Relaxed structures from a DFT study of SiCl2I2 adsorbed on Si-terminated C54-TiSi2(111)

They can include metastable forms and reference structures, such as a clean host or a free molecule. Learned potentials proposed many of the starting structures, and made any amorphous part.

A slab (Cl2I2Si49Ti24), relaxed in rev-vdW-DF2 with the first 30 atoms held:
77
Lattice="11.8869 0 0 -3.2621 11.4608 0 0 0 25" pbc="T T F"
Si 0.07 2.651 6
Si 6.014 2.651 6
Si 2.945 6.471 6
Si 8.889 6.471 6
Si -0.123 10.292 6
Si 5.82 10.292 6
Si 3.042 1.896 6.934
Si 8.986 1.896 6.934
Si -0.026 5.716 6.934
Si 5.917 5.716 6.934
Si 2.849 9.536 6.934
Si 8.792 9.536 6.934
Ti 5.072 0.384 7.256
Ti 11.016 0.384 7.256
Ti 2.004 4.204 7.256
Ti 7.947 4.204 7.256
Ti -1.065 8.024 7.256
Ti 4.879 8.024 7.256
Ti -0.968 3.448 8.19
Ti 4.975 3.448 8.19
Ti 1.907 7.269 8.19
Ti 7.85 7.269 8.19
Ti -1.162 11.089 8.19
Ti 4.782 11.089 8.19
Si 1.062 1.936 8.512
Si 7.005 1.936 8.512
Si 3.937 5.757 8.512
Si 9.88 5.757 8.512
Si 0.868 9.577 8.512
Si 6.812 9.577 8.512
Si 3.997 1.21 9.459
Si 9.94 1.211 9.457
Si 0.928 5.032 9.457
Si 6.872 5.03 9.459
Si -2.14 8.853 9.457
Si 3.804 8.851 9.458
Si 2.92 3.452 9.736
Si 8.864 3.452 9.737
Si -0.148 7.272 9.734
Si 5.795 7.273 9.735
Si 2.727 11.093 9.737
Si 8.67 11.094 9.736
Si -0.05 2.701 10.534
Si 5.895 2.703 10.542
Si 2.824 6.521 10.533
Si 8.768 6.524 10.538
Si -0.243 10.343 10.54
Si 5.702 10.344 10.539
Ti 1.992 1.185 11.13
Ti 7.936 1.184 11.127
Ti -1.076 5.003 11.123
Ti 4.867 5.006 11.131
Ti 1.799 8.823 11.128
Ti 7.742 8.826 11.127
Ti 4.926 0.449 11.902
Ti 10.867 0.452 11.9
Ti 1.857 4.273 11.901
Ti 7.799 4.27 11.9
Ti -1.216 8.091 11.896
Ti 4.735 8.093 11.899
Si 3.81 2.752 12.258
Si 9.746 2.753 12.269
Si 0.736 6.572 12.258
Si 6.685 6.573 12.263
Si -2.331 10.392 12.264
Si 3.612 10.391 12.268
Si 0.195 2.61 12.891
Si 6.145 2.609 12.904
Si 3.068 6.444 12.89
Si 9.023 6.423 12.9
Si 0.004 10.249 12.899
Si 5.949 10.25 12.899
I 10.509 4.665 15.94
Cl 2.28 4.353 16.007
I 1.099 7.835 16.119
Si 0.762 5.505 16.776
Cl 0.817 5.354 18.818

A slab (Cl2I2Si49Ti24), relaxed in rev-vdW-DF2 with the first 30 atoms held:
77
Lattice="11.8869 0 0 -3.2621 11.4608 0 0 0 25" pbc="T T F"
Si 0.07 2.651 6
Si 6.014 2.651 6
Si 2.945 6.471 6
Si 8.889 6.471 6
Si -0.123 10.292 6
Si 5.82 10.292 6
Si 3.042 1.896 6.934
Si 8.986 1.896 6.934
Si -0.026 5.716 6.934
Si 5.917 5.716 6.934
Si 2.849 9.536 6.934
Si 8.792 9.536 6.934
Ti 5.072 0.384 7.256
Ti 11.016 0.384 7.256
Ti 2.004 4.204 7.256
Ti 7.947 4.204 7.256
Ti -1.065 8.024 7.256
Ti 4.879 8.024 7.256
Ti -0.968 3.448 8.19
Ti 4.975 3.448 8.19
Ti 1.907 7.269 8.19
Ti 7.85 7.269 8.19
Ti -1.162 11.089 8.19
Ti 4.782 11.089 8.19
Si 1.062 1.936 8.512
Si 7.005 1.936 8.512
Si 3.937 5.757 8.512
Si 9.88 5.757 8.512
Si 0.868 9.577 8.512
Si 6.812 9.577 8.512
Si 3.997 1.211 9.459
Si 9.942 1.211 9.458
Si 0.929 5.03 9.459
Si 6.872 5.031 9.457
Si -2.139 8.851 9.457
Si 3.803 8.852 9.458
Si 2.92 3.452 9.735
Si 8.864 3.453 9.736
Si -0.148 7.273 9.736
Si 5.797 7.272 9.735
Si 2.727 11.094 9.737
Si 8.67 11.092 9.736
Si -0.049 2.703 10.54
Si 5.895 2.703 10.541
Si 2.823 6.523 10.534
Si 8.768 6.521 10.537
Si -0.243 10.342 10.54
Si 5.699 10.345 10.536
Ti 1.992 1.183 11.128
Ti 7.936 1.185 11.127
Ti -1.077 5.005 11.13
Ti 4.865 5.004 11.121
Ti 1.8 8.825 11.13
Ti 7.741 8.823 11.121
Ti 4.924 0.449 11.902
Ti 10.868 0.452 11.898
Ti 1.857 4.269 11.9
Ti 7.801 4.271 11.899
Ti -1.213 8.09 11.9
Ti 4.73 8.093 11.894
Si 3.809 2.753 12.264
Si 9.749 2.752 12.264
Si 0.739 6.573 12.266
Si 6.677 6.574 12.26
Si -2.335 10.39 12.268
Si 3.616 10.395 12.266
Si 0.198 2.608 12.9
Si 6.145 2.605 12.902
Si 3.077 6.423 12.892
Si 9.01 6.435 12.897
Si 0.003 10.247 12.901
Si 5.954 10.245 12.896
I 5.588 5.306 15.873
I 7.673 8.743 15.978
Cl 4.004 8.62 16.063
Si 5.65 7.593 16.735
Cl 5.603 7.57 18.782

A slab (Cl2I2Si49Ti24), relaxed in rev-vdW-DF2 with the first 30 atoms held:
77
Lattice="11.8869 0 0 -3.2621 11.4608 0 0 0 25" pbc="T T F"
Si 0.07 2.651 6
Si 6.014 2.651 6
Si 2.945 6.471 6
Si 8.889 6.471 6
Si -0.123 10.292 6
Si 5.82 10.292 6
Si 3.042 1.896 6.934
Si 8.986 1.896 6.934
Si -0.026 5.716 6.934
Si 5.917 5.716 6.934
Si 2.849 9.536 6.934
Si 8.792 9.536 6.934
Ti 5.072 0.384 7.256
Ti 11.016 0.384 7.256
Ti 2.004 4.204 7.256
Ti 7.947 4.204 7.256
Ti -1.065 8.024 7.256
Ti 4.879 8.024 7.256
Ti -0.968 3.448 8.19
Ti 4.975 3.448 8.19
Ti 1.907 7.269 8.19
Ti 7.85 7.269 8.19
Ti -1.162 11.089 8.19
Ti 4.782 11.089 8.19
Si 1.062 1.936 8.512
Si 7.005 1.936 8.512
Si 3.937 5.757 8.512
Si 9.88 5.757 8.512
Si 0.868 9.577 8.512
Si 6.812 9.577 8.512
Si 3.983 1.221 9.457
Si 9.938 1.212 9.459
Si 0.927 5.032 9.456
Si 6.873 5.033 9.457
Si -2.141 8.853 9.454
Si 3.798 8.857 9.459
Si 2.919 3.46 9.742
Si 8.868 3.453 9.726
Si -0.15 7.271 9.726
Si 5.792 7.273 9.738
Si 2.713 11.108 9.75
Si 8.672 11.098 9.736
Si -0.048 2.703 10.542
Si 5.883 2.696 10.505
Si 2.825 6.518 10.546
Si 8.768 6.523 10.54
Si -0.236 10.36 10.521
Si 5.712 10.354 10.544
Ti 1.989 1.184 11.142
Ti 7.932 1.194 11.139
Ti -1.078 5.005 11.119
Ti 4.868 5.001 11.133
Ti 1.795 8.821 11.126
Ti 7.742 8.823 11.124
Ti 10.867 0.451 11.898
Ti 1.843 4.273 11.9
Ti 7.829 4.292 11.878
Ti -1.224 8.073 11.889
Ti 4.738 8.081 11.906
Ti 4.935 0.451 12.004
Si 3.645 10.378 12.198
Si 3.786 2.768 12.276
Si 9.75 2.753 12.262
Si 0.741 6.571 12.252
Si 6.685 6.569 12.267
Si -2.344 10.387 12.258
Si 6.121 2.715 12.833
Si 0.196 2.606 12.905
Si 3.076 6.43 12.909
Si 9.021 6.426 12.905
Si -0.023 10.159 12.854
Si 5.964 10.236 12.909
I 4.925 0.116 15.146
Cl 8.369 1.474 15.744
I 5.687 3.944 16.366
Si 6.457 1.621 16.476
Cl 6.438 0.973 18.424

A slab (Cl2I2Si49Ti24), relaxed in rev-vdW-DF2 with the first 30 atoms held:
77
Lattice="11.8869 0 0 -3.2621 11.4608 0 0 0 25" pbc="T T F"
Si 0.07 2.651 6
Si 6.014 2.651 6
Si 2.945 6.471 6
Si 8.889 6.471 6
Si -0.123 10.292 6
Si 5.82 10.292 6
Si 3.042 1.896 6.934
Si 8.986 1.896 6.934
Si -0.026 5.716 6.934
Si 5.917 5.716 6.934
Si 2.849 9.536 6.934
Si 8.792 9.536 6.934
Ti 5.072 0.384 7.256
Ti 11.016 0.384 7.256
Ti 2.004 4.204 7.256
Ti 7.947 4.204 7.256
Ti -1.065 8.024 7.256
Ti 4.879 8.024 7.256
Ti -0.968 3.448 8.19
Ti 4.975 3.448 8.19
Ti 1.907 7.269 8.19
Ti 7.85 7.269 8.19
Ti -1.162 11.089 8.19
Ti 4.782 11.089 8.19
Si 1.062 1.936 8.512
Si 7.005 1.936 8.512
Si 3.937 5.757 8.512
Si 9.88 5.757 8.512
Si 0.868 9.577 8.512
Si 6.812 9.577 8.512
Si 3.998 1.211 9.458
Si 9.94 1.21 9.459
Si 0.928 5.032 9.457
Si 6.872 5.03 9.459
Si -2.14 8.85 9.459
Si 3.805 8.851 9.458
Si 2.922 3.451 9.734
Si 8.864 3.453 9.737
Si -0.148 7.273 9.737
Si 5.795 7.272 9.735
Si 2.727 11.093 9.737
Si 8.669 11.092 9.734
Si -0.053 2.703 10.531
Si 5.894 2.702 10.54
Si 2.825 6.525 10.533
Si 8.77 6.522 10.542
Si -0.242 10.342 10.541
Si 5.701 10.343 10.54
Ti 1.99 1.182 11.119
Ti 7.935 1.184 11.131
Ti -1.075 5.004 11.128
Ti 4.866 5.005 11.127
Ti 1.8 8.825 11.128
Ti 7.742 8.824 11.128
Ti 4.925 0.45 11.9
Ti 10.869 0.449 11.899
Ti 1.855 4.273 11.893
Ti 7.799 4.27 11.902
Ti -1.215 8.09 11.903
Ti 4.734 8.092 11.899
Si 3.801 2.751 12.258
Si 9.752 2.753 12.267
Si 0.737 6.575 12.264
Si 6.682 6.572 12.265
Si -2.329 10.394 12.264
Si 3.613 10.392 12.265
Si 0.202 2.602 12.888
Si 6.134 2.612 12.901
Si 3.072 6.431 12.891
Si 9.019 6.423 12.903
Si 0.008 10.245 12.902
Si 5.948 10.25 12.9
I 2.459 1.415 15.862
Cl 4.242 4.62 15.956
I 0.585 4.986 16.079
Si 2.569 3.703 16.718
Cl 2.733 3.675 18.759

A slab (Cl2I2Si49Ti24), relaxed in rev-vdW-DF2 with the first 30 atoms held:
77
Lattice="11.8869 0 0 -3.2621 11.4608 0 0 0 25" pbc="T T F"
Si 0.07 2.651 6
Si 6.014 2.651 6
Si 2.945 6.471 6
Si 8.889 6.471 6
Si -0.123 10.292 6
Si 5.82 10.292 6
Si 3.042 1.896 6.934
Si 8.986 1.896 6.934
Si -0.026 5.716 6.934
Si 5.917 5.716 6.934
Si 2.849 9.536 6.934
Si 8.792 9.536 6.934
Ti 5.072 0.384 7.256
Ti 11.016 0.384 7.256
Ti 2.004 4.204 7.256
Ti 7.947 4.204 7.256
Ti -1.065 8.024 7.256
Ti 4.879 8.024 7.256
Ti -0.968 3.448 8.19
Ti 4.975 3.448 8.19
Ti 1.907 7.269 8.19
Ti 7.85 7.269 8.19
Ti -1.162 11.089 8.19
Ti 4.782 11.089 8.19
Si 1.062 1.936 8.512
Si 7.005 1.936 8.512
Si 3.937 5.757 8.512
Si 9.88 5.757 8.512
Si 0.868 9.577 8.512
Si 6.812 9.577 8.512
Si 3.995 1.211 9.455
Si 9.935 1.214 9.461
Si 0.928 5.034 9.457
Si 6.855 5.046 9.454
Si -2.139 8.85 9.457
Si 3.801 8.852 9.455
Si 2.922 3.459 9.738
Si 8.842 3.466 9.74
Si -0.146 7.273 9.728
Si 5.794 7.282 9.739
Si 2.722 11.089 9.727
Si 8.668 11.092 9.736
Si -0.026 2.72 10.543
Si 5.895 2.714 10.502
Si 2.828 6.52 10.543
Si 8.759 6.514 10.516
Si -0.244 10.34 10.542
Si 5.696 10.337 10.546
Ti 1.991 1.179 11.123
Ti 7.924 1.182 11.128
Ti -1.074 5.017 11.134
Ti 4.867 5 11.146
Ti 1.798 8.823 11.118
Ti 7.742 8.822 11.132
Ti 4.916 0.441 11.891
Ti 10.882 0.435 11.905
Ti 1.847 4.274 11.898
Ti -1.182 8.111 11.883
Ti 4.721 8.092 11.898
Ti 7.822 4.273 12.004
Si 9.79 2.726 12.167
Si 3.774 2.744 12.269
Si 0.739 6.577 12.272
Si 6.673 6.584 12.259
Si -2.321 10.386 12.264
Si 3.613 10.39 12.255
Si 6.094 2.578 12.831
Si 0.222 2.583 12.911
Si 3.074 6.425 12.905
Si 9.002 6.54 12.854
Si 0.016 10.251 12.907
Si 5.949 10.256 12.907
I 8.503 3.862 15.023
Cl 4.907 4.43 15.799
I 6.949 7.472 16.123
Si 6.764 5.052 16.408
Cl 7.043 4.528 18.371
